Relaxed structures from a DFT study of Sn on Ge's site at the perfect screw dislocation in Ge (Fd-3m)

They can include metastable forms and reference structures, such as a clean host or a free molecule. Learned potentials proposed many of the starting structures, and made any amorphous part.

The defect in the dipole's cell (Ge575Sn, charge -2), relaxed in r2SCAN:
576
Lattice="21.2816 -19.7002 2.0054 20.7081 19.7002 -2.014 0 0 16.0607" pbc="T T T"
Ge 30.173 10.259 -1.008
Ge 27.839 9.488 -0.773
Ge 13.867 6.902 -0.657
Ge 13.873 9.36 -0.721
Ge 25.516 6.215 -0.567
Ge 16.189 10.206 -0.582
Ge 23.174 10.292 -0.564
Ge 16.189 12.666 -0.553
Ge 25.488 13.596 -0.605
Ge 18.553 6.139 -0.486
Ge 20.867 6.986 -0.474
Ge 20.858 9.446 -0.518
Ge 23.168 12.752 -0.513
Ge 18.502 13.509 -0.471
Ge 18.584 3.682 -0.337
Ge 18.479 15.968 -0.333
Ge 20.782 16.826 -0.311
Ge 20.719 19.281 -0.056
Ge 16.445 0.38 -0.031
Ge 40.816 0.406 -0.001
Ge 14.188 -0.476 0.053
Ge 5.837 0.481 0.102
Ge 30.08 0.57 0.233
Ge 25.756 -3.66 0.41
Ge 14.118 -2.939 0.367
Ge 5.709 2.926 0.382
Ge 36.071 3.624 0.385
Ge 33.758 2.758 0.518
Ge 28.072 -2.81 0.573
Ge 8.042 3.67 0.626
Ge 11.827 -6.294 0.741
Ge 11.839 -3.874 0.655
Ge 8.047 6.148 0.735
Ge 30.468 -6.988 0.869
Ge 31.354 6.976 0.877
Ge 31.359 9.434 0.949
Ge 10.362 9.414 1.012
Ge 9.472 -6.984 1.078
Ge 10.363 6.948 1.092
Ge 32.778 -6.172 1.227
Ge 28.998 6.284 1.212
Ge 12.697 10.191 1.239
Ge 32.781 -3.692 1.332
Ge 28.988 3.865 1.291
Ge 26.676 10.295 1.287
Ge 26.677 12.763 1.348
Ge 7.066 -2.766 1.437
Ge 12.753 2.795 1.407
Ge 15.051 6.105 1.401
Ge 17.363 9.402 1.443
Ge 24.349 9.478 1.427
Ge 15.014 13.482 1.442
Ge 22.041 6.171 1.541
Ge 17.371 6.943 1.495
Ge 24.355 7.019 1.46
Ge 19.679 10.246 1.489
Ge 19.671 12.705 1.531
Ge 21.983 13.551 1.519
Ge 4.754 -3.636 1.571
Ge 35.114 -2.944 1.577
Ge 26.695 2.956 1.573
Ge 15.07 3.644 1.559
Ge 10.753 -0.571 1.674
Ge 19.759 2.859 1.706
Ge 22.064 3.711 1.683
Ge 21.951 16.008 1.666
Ge 34.996 -0.497 1.849
Ge 26.589 0.507 1.827
Ge 17.54 -0.452 2.038
Ge 24.359 -0.394 1.978
Ge 2.292 0.441 1.989
Ge 12.969 0.368 1.968
Ge 19.84 0.405 1.984
Ge 37.308 0.375 1.975
Ge 6.965 -0.34 2.135
Ge 20.041 -16.839 2.269
Ge 22.344 -15.983 2.292
Ge 22.244 -3.694 2.305
Ge 17.596 -2.909 2.273
Ge 37.255 2.824 2.343
Ge 22.32 -13.525 2.431
Ge 19.956 -6.998 2.437
Ge 15.291 -3.755 2.376
Ge 24.552 -2.841 2.351
Ge 4.541 3.745 2.394
Ge 17.656 -12.763 2.473
Ge 24.634 -12.684 2.515
Ge 17.649 -10.302 2.524
Ge 24.633 -10.225 2.545
Ge 19.966 -9.458 2.48
Ge 15.302 -6.211 2.52
Ge 22.27 -6.154 2.451
Ge 15.336 -13.606 2.562
Ge 26.959 -6.925 2.625
Ge 10.625 -2.9 2.6
Ge 12.986 -9.495 2.729
Ge 26.951 -9.383 2.686
Ge 12.99 -7.045 2.736
Ge 29.32 -3.68 2.706
Ge 32.56 3.666 2.653
Ge 29.305 -6.147 2.813
Ge 30.227 0.636 2.833
Ge 9.199 3.006 2.76
Ge 32.554 6.125 2.808
Ge 9.099 0.596 3.049
Ge 30.176 10.269 3.013
Ge 33.982 -7.055 3.235
Ge 8.301 -6.124 3.155
Ge 30.219 3.029 3.208
Ge 11.55 6.11 3.169
Ge 8.318 -3.652 3.285
Ge 11.549 3.64 3.319
Ge 27.844 7.022 3.286
Ge 13.866 9.397 3.301
Ge 27.846 9.483 3.274
Ge 31.628 -2.901 3.362
Ge 13.872 6.931 3.365
Ge 16.19 10.214 3.434
Ge 23.17 10.284 3.449
Ge 25.485 13.584 3.397
Ge 18.546 6.131 3.527
Ge 25.522 6.205 3.465
Ge 20.862 6.979 3.537
Ge 20.855 9.438 3.494
Ge 16.183 12.671 3.462
Ge 23.166 12.744 3.498
Ge 18.496 13.518 3.546
Ge 36.285 -3.76 3.584
Ge 3.546 -2.835 3.638
Ge 16.264 2.819 3.625
Ge 25.537 3.747 3.599
Ge 38.591 -2.911 3.695
Ge 23.234 2.897 3.714
Ge 18.574 3.671 3.675
Ge 18.473 15.978 3.686
Ge 20.777 16.829 3.709
Ge 38.538 -0.452 3.931
Sn 28.006 -0.346 3.88
Ge 3.381 -0.39 3.987
Ge 21.008 -0.418 4.023
Ge 16.307 0.371 3.99
Ge 23.292 0.443 3.99
Ge 34.009 0.369 3.99
Ge 40.838 0.404 3.987
Ge 20.696 19.282 3.987
Ge 13.989 -0.493 4.1
Ge 5.636 0.467 4.083
Ge 23.52 -16.806 4.274
Ge 18.861 -16.03 4.311
Ge 18.768 -3.728 4.299
Ge 21.073 -2.873 4.279
Ge 31.798 -0.569 4.268
Ge 21.146 -12.724 4.449
Ge 18.792 -6.185 4.438
Ge 25.74 -3.67 4.433
Ge 14.117 -2.94 4.381
Ge 5.708 2.927 4.398
Ge 36.066 3.643 4.416
Ge 18.83 -13.57 4.459
Ge 25.806 -13.5 4.527
Ge 21.137 -10.264 4.491
Ge 16.483 -9.484 4.548
Ge 23.454 -9.426 4.537
Ge 16.479 -7.026 4.516
Ge 23.445 -6.967 4.485
Ge 14.172 -12.778 4.62
Ge 25.761 -6.13 4.586
Ge 11.785 -3.687 4.632
Ge 28.078 -2.904 4.607
Ge 33.752 2.791 4.564
Ge 28.129 -12.687 4.697
Ge 14.169 -10.325 4.687
Ge 28.13 -10.231 4.711
Ge 11.782 -6.166 4.743
Ge 7.987 3.858 4.681
Ge 8.002 6.277 4.765
Ge 30.469 -6.993 4.9
Ge 31.357 6.955 4.883
Ge 30.461 -9.452 4.969
Ge 10.366 9.423 5.031
Ge 31.354 9.419 4.96
Ge 9.466 -6.967 5.104
Ge 10.358 6.964 5.101
Ge 32.823 -6.299 5.23
Ge 29.041 6.145 5.241
Ge 32.84 -3.878 5.309
Ge 29.04 3.661 5.348
Ge 12.694 10.208 5.285
Ge 26.659 10.319 5.3
Ge 7.074 -2.806 5.417
Ge 15.05 6.09 5.413
Ge 24.342 9.478 5.441
Ge 26.66 12.775 5.367
Ge 12.764 2.756 5.451
Ge 17.369 6.937 5.51
Ge 24.345 7.02 5.476
Ge 17.363 9.4 5.457
Ge 19.682 10.244 5.502
Ge 19.675 12.706 5.541
Ge 15.018 13.481 5.466
Ge 21.99 13.556 5.531
Ge 4.759 -3.655 5.572
Ge 35.118 -2.943 5.593
Ge 26.695 2.946 5.632
Ge 15.078 3.623 5.577
Ge 22.033 6.174 5.555
Ge 9.067 0.551 5.692
Ge 19.752 2.86 5.718
Ge 22.057 3.716 5.696
Ge 21.961 16.016 5.677
Ge 35.202 -0.484 5.914
Ge 17.535 -0.456 6.001
Ge 6.851 -0.385 6
Ge 24.487 -0.388 6.025
Ge 19.818 0.404 5.972
Ge 37.454 0.376 6.006
Ge 26.776 0.512 6.008
Ge 12.854 0.324 6.13
Ge 2.288 0.438 6.057
Ge 20.046 -16.843 6.28
Ge 22.35 -15.994 6.303
Ge 22.249 -3.688 6.323
Ge 17.588 -2.91 6.28
Ge 22.325 -13.534 6.445
Ge 15.286 -3.761 6.395
Ge 24.56 -2.838 6.378
Ge 37.278 2.821 6.351
Ge 4.539 3.742 6.407
Ge 17.657 -12.755 6.492
Ge 24.639 -12.691 6.531
Ge 17.652 -10.295 6.542
Ge 19.968 -9.453 6.499
Ge 19.96 -6.993 6.457
Ge 15.301 -6.218 6.528
Ge 22.275 -6.148 6.468
Ge 15.34 -13.596 6.591
Ge 24.631 -10.235 6.561
Ge 26.949 -6.96 6.636
Ge 9.199 2.875 6.627
Ge 12.978 -9.497 6.714
Ge 26.957 -9.424 6.696
Ge 12.98 -7.037 6.7
Ge 29.285 -3.706 6.721
Ge 32.506 3.636 6.699
Ge 29.28 -6.164 6.846
Ge 10.627 -3.025 6.762
Ge 32.522 6.109 6.832
Ge 31.718 -0.61 6.925
Ge 30.173 10.257 7.023
Ge 10.725 -0.615 7.059
Ge 8.281 -6.121 7.179
Ge 31.63 -3.023 7.229
Ge 11.53 6.103 7.178
Ge 27.834 7.032 7.25
Ge 33.978 -7.035 7.302
Ge 8.278 -3.655 7.33
Ge 11.51 3.63 7.301
Ge 13.874 9.36 7.309
Ge 27.839 9.484 7.257
Ge 30.197 2.883 7.385
Ge 13.867 6.902 7.373
Ge 16.189 10.206 7.449
Ge 25.488 13.596 7.424
Ge 18.554 6.139 7.544
Ge 25.515 6.216 7.479
Ge 20.858 9.446 7.512
Ge 23.173 10.293 7.465
Ge 16.189 12.665 7.478
Ge 23.168 12.753 7.516
Ge 36.283 -3.763 7.597
Ge 3.568 -2.838 7.643
Ge 25.523 3.765 7.629
Ge 20.867 6.986 7.556
Ge 18.503 13.509 7.56
Ge 38.586 -2.91 7.722
Ge 16.281 2.826 7.651
Ge 23.224 2.897 7.724
Ge 18.584 3.682 7.694
Ge 18.479 15.968 7.698
Ge 20.782 16.826 7.719
Ge 33.854 0.322 7.85
Ge 38.54 -0.456 8.003
Ge 3.522 -0.389 8.01
Ge 20.967 -0.42 8.019
Ge 16.446 0.38 7.998
Ge 23.261 0.438 7.971
Ge 40.818 0.407 8.032
Ge 20.721 19.281 7.975
Ge 14.189 -0.477 8.081
Ge 27.849 -0.386 8.072
Ge 5.838 0.481 8.133
Ge 23.514 -16.804 8.3
Ge 18.873 -16.021 8.323
Ge 18.757 -3.725 8.311
Ge 21.062 -2.875 8.29
Ge 30.071 0.555 8.316
Ge 25.75 -3.665 8.446
Ge 14.118 -2.94 8.397
Ge 5.71 2.926 8.413
Ge 36.069 3.621 8.416
Ge 18.84 -13.564 8.472
Ge 21.153 -12.719 8.461
Ge 21.143 -10.261 8.504
Ge 16.466 -7.031 8.533
Ge 23.451 -6.96 8.501
Ge 18.78 -6.185 8.453
Ge 33.757 2.75 8.548
Ge 25.809 -13.501 8.551
Ge 14.146 -12.776 8.639
Ge 16.473 -9.49 8.565
Ge 23.459 -9.419 8.551
Ge 25.771 -6.127 8.598
Ge 28.068 -2.821 8.605
Ge 14.146 -10.308 8.701
Ge 11.839 -3.875 8.685
Ge 8.043 3.669 8.657
Ge 28.123 -12.668 8.765
Ge 28.127 -10.216 8.759
Ge 11.827 -6.295 8.771
Ge 8.047 6.147 8.766
Ge 30.467 -6.988 8.918
Ge 31.35 6.972 8.908
Ge 30.466 -9.451 8.991
Ge 10.363 9.412 9.047
Ge 31.357 9.431 8.98
Ge 9.472 -6.985 9.108
Ge 10.364 6.946 9.124
Ge 28.995 6.281 9.245
Ge 32.778 -6.171 9.259
Ge 28.982 3.86 9.329
Ge 12.698 10.191 9.27
Ge 26.676 10.296 9.316
Ge 32.782 -3.69 9.363
Ge 12.752 2.795 9.437
Ge 15.051 6.105 9.431
Ge 26.677 12.764 9.377
Ge 7.066 -2.766 9.467
Ge 17.37 6.943 9.524
Ge 24.35 7.029 9.495
Ge 17.363 9.402 9.473
Ge 24.346 9.485 9.459
Ge 19.679 10.246 9.518
Ge 15.015 13.482 9.473
Ge 21.983 13.552 9.548
Ge 4.754 -3.635 9.601
Ge 35.114 -2.943 9.608
Ge 26.702 2.927 9.627
Ge 15.069 3.644 9.588
Ge 22.039 6.173 9.572
Ge 19.671 12.705 9.561
Ge 10.752 -0.571 9.702
Ge 19.757 2.86 9.738
Ge 22.062 3.712 9.716
Ge 21.951 16.009 9.696
Ge 34.988 -0.496 9.882
Ge 24.373 -0.396 10.032
Ge 2.294 0.441 10.02
Ge 12.968 0.367 9.996
Ge 19.831 0.406 10.02
Ge 37.303 0.374 10.007
Ge 26.631 0.463 9.971
Ge 17.534 -0.453 10.07
Ge 6.965 -0.34 10.166
Ge 20.042 -16.839 10.3
Ge 22.345 -15.982 10.323
Ge 22.236 -3.697 10.334
Ge 17.594 -2.91 10.304
Ge 15.29 -3.756 10.407
Ge 24.54 -2.843 10.382
Ge 37.256 2.824 10.374
Ge 4.542 3.745 10.425
Ge 22.321 -13.524 10.462
Ge 17.654 -12.765 10.504
Ge 24.635 -12.682 10.546
Ge 19.964 -9.459 10.511
Ge 19.955 -7 10.468
Ge 22.269 -6.154 10.482
Ge 15.334 -13.61 10.593
Ge 17.648 -10.304 10.555
Ge 24.634 -10.223 10.576
Ge 15.301 -6.213 10.551
Ge 10.625 -2.9 10.63
Ge 26.951 -9.381 10.718
Ge 26.957 -6.923 10.656
Ge 29.314 -3.653 10.737
Ge 32.545 3.642 10.683
Ge 12.984 -9.498 10.76
Ge 12.988 -7.047 10.767
Ge 9.199 3.004 10.791
Ge 32.542 6.109 10.837
Ge 29.295 -6.127 10.855
Ge 30.101 0.599 10.963
Ge 30.176 10.27 11.043
Ge 9.1 0.595 11.08
Ge 8.3 -6.123 11.185
Ge 11.551 6.106 11.2
Ge 33.983 -7.055 11.266
Ge 8.318 -3.652 11.315
Ge 30.197 3.01 11.25
Ge 11.55 3.638 11.35
Ge 27.841 7.028 11.315
Ge 13.867 9.396 11.331
Ge 27.844 9.487 11.303
Ge 31.628 -2.896 11.393
Ge 13.873 6.931 11.396
Ge 25.485 13.584 11.427
Ge 25.519 6.21 11.493
Ge 20.854 9.44 11.525
Ge 16.191 10.213 11.464
Ge 23.168 10.29 11.48
Ge 16.184 12.671 11.492
Ge 23.165 12.748 11.529
Ge 36.284 -3.76 11.615
Ge 25.535 3.753 11.626
Ge 18.544 6.132 11.558
Ge 20.859 6.98 11.567
Ge 18.497 13.517 11.576
Ge 38.59 -2.911 11.726
Ge 3.547 -2.835 11.668
Ge 16.261 2.819 11.655
Ge 23.234 2.897 11.745
Ge 18.571 3.673 11.705
Ge 18.473 15.977 11.716
Ge 20.777 16.829 11.739
Ge 27.974 -0.339 11.904
Ge 38.537 -0.452 11.96
Ge 3.382 -0.39 12.018
Ge 16.299 0.371 12.02
Ge 23.284 0.442 12.026
Ge 33.978 0.372 12.014
Ge 40.837 0.404 12.017
Ge 20.696 19.282 12.016
Ge 13.984 -0.493 12.13
Ge 21.002 -0.419 12.055
Ge 5.637 0.467 12.114
Ge 23.521 -16.805 12.304
Ge 18.862 -16.028 12.341
Ge 18.765 -3.729 12.33
Ge 21.07 -2.874 12.309
Ge 31.764 -0.57 12.319
Ge 14.116 -2.94 12.411
Ge 5.708 2.927 12.428
Ge 36.066 3.643 12.445
Ge 18.832 -13.568 12.489
Ge 21.148 -12.72 12.48
Ge 21.141 -10.258 12.521
Ge 16.476 -7.029 12.547
Ge 23.454 -6.953 12.516
Ge 18.79 -6.187 12.469
Ge 25.746 -3.64 12.454
Ge 25.807 -13.499 12.557
Ge 16.479 -9.489 12.579
Ge 23.46 -9.415 12.568
Ge 25.774 -6.107 12.615
Ge 28.062 -2.774 12.586
Ge 33.752 2.793 12.595
Ge 14.163 -12.788 12.65
Ge 28.129 -12.687 12.728
Ge 14.164 -10.332 12.718
Ge 28.131 -10.23 12.742
Ge 11.784 -3.687 12.662
Ge 7.987 3.857 12.712
Ge 11.781 -6.166 12.773
Ge 8.002 6.277 12.795
Ge 30.467 -6.987 12.93
Ge 31.357 6.957 12.912
Ge 30.46 -9.448 13
Ge 31.355 9.421 12.99
Ge 9.466 -6.967 13.133
Ge 10.359 6.961 13.129
Ge 10.368 9.419 13.057
Ge 32.823 -6.298 13.26
Ge 32.837 -3.878 13.341
Ge 29.039 6.16 13.271
Ge 12.695 10.208 13.315
Ge 26.658 10.322 13.33
Ge 7.074 -2.806 13.448
Ge 29.035 3.683 13.374
Ge 15.05 6.09 13.444
Ge 26.66 12.777 13.397
Ge 12.763 2.756 13.483
Ge 17.369 6.938 13.541
Ge 24.342 7.026 13.501
Ge 17.363 9.4 13.488
Ge 24.341 9.483 13.47
Ge 19.682 10.245 13.532
Ge 15.018 13.481 13.495
Ge 4.759 -3.655 13.602
Ge 35.115 -2.942 13.623
Ge 26.705 2.932 13.639
Ge 15.077 3.623 13.608
Ge 22.031 6.176 13.584
Ge 19.675 12.706 13.572
Ge 21.99 13.557 13.562
Ge 9.068 0.551 13.723
Ge 19.749 2.861 13.747
Ge 22.054 3.717 13.724
Ge 21.961 16.016 13.708
Ge 35.19 -0.48 13.934
Ge 26.837 0.483 13.918
Ge 17.527 -0.456 14.03
Ge 6.852 -0.385 14.03
Ge 24.516 -0.384 14.036
Ge 19.806 0.405 13.998
Ge 37.445 0.376 14.03
Ge 2.288 0.438 14.087
Ge 12.853 0.324 14.162
Ge 20.046 -16.843 14.31
Ge 22.35 -15.992 14.334
Ge 17.587 -2.91 14.31
Ge 15.285 -3.761 14.426
Ge 22.25 -3.685 14.352
Ge 24.561 -2.832 14.404
Ge 37.278 2.822 14.38
Ge 4.539 3.743 14.437
Ge 22.327 -13.532 14.475
Ge 17.657 -12.754 14.522
Ge 19.969 -9.451 14.528
Ge 19.962 -6.992 14.487
Ge 22.278 -6.145 14.499
Ge 15.339 -13.596 14.621
Ge 24.64 -12.688 14.561
Ge 17.652 -10.295 14.572
Ge 24.633 -10.231 14.591
Ge 15.301 -6.218 14.558
Ge 12.978 -9.496 14.743
Ge 26.959 -9.417 14.725
Ge 12.979 -7.036 14.73
Ge 26.953 -6.951 14.663
Ge 29.274 -3.661 14.721
Ge 9.198 2.876 14.658
Ge 32.512 3.645 14.726
Ge 10.627 -3.023 14.793
Ge 29.276 -6.133 14.862
Ge 31.734 -0.615 14.949
Ge 32.525 6.116 14.861
Ge 10.725 -0.614 15.091
Ge 8.281 -6.12 15.209
Ge 11.53 6.103 15.208
Ge 33.978 -7.036 15.331
Ge 31.626 -3.023 15.261
Ge 11.509 3.631 15.333
Ge 27.834 7.038 15.28
Ge 8.279 -3.654 15.361
Ge 30.201 2.902 15.398
Ge 36.282 -3.762 15.626
Ge 25.523 3.764 15.633
Ge 3.568 -2.839 15.674
Ge 16.281 2.827 15.682
Ge 23.224 2.897 15.748
Ge 38.585 -2.91 15.751
Ge 33.86 0.329 15.881
Ge 38.536 -0.456 16.027
Ge 3.522 -0.389 16.04
Ge 20.966 -0.42 16.034
Ge 27.858 -0.38 16.037
Ge 23.261 0.437 15.978
Ge 23.514 -16.804 16.329
Ge 18.759 -3.724 16.342
Ge 21.065 -2.873 16.321
Ge 18.873 -16.021 16.353
Ge 18.84 -13.563 16.501
Ge 21.153 -12.718 16.49
Ge 21.144 -10.26 16.534
Ge 23.454 -6.958 16.531
Ge 18.782 -6.184 16.482
Ge 25.809 -13.5 16.581
Ge 16.474 -9.488 16.595
Ge 23.461 -9.417 16.581
Ge 16.467 -7.029 16.563
Ge 25.775 -6.123 16.628
Ge 14.148 -12.773 16.669
Ge 14.147 -10.305 16.731
Ge 28.123 -12.667 16.794
Ge 28.127 -10.214 16.786
Ge 30.467 -9.45 17.012
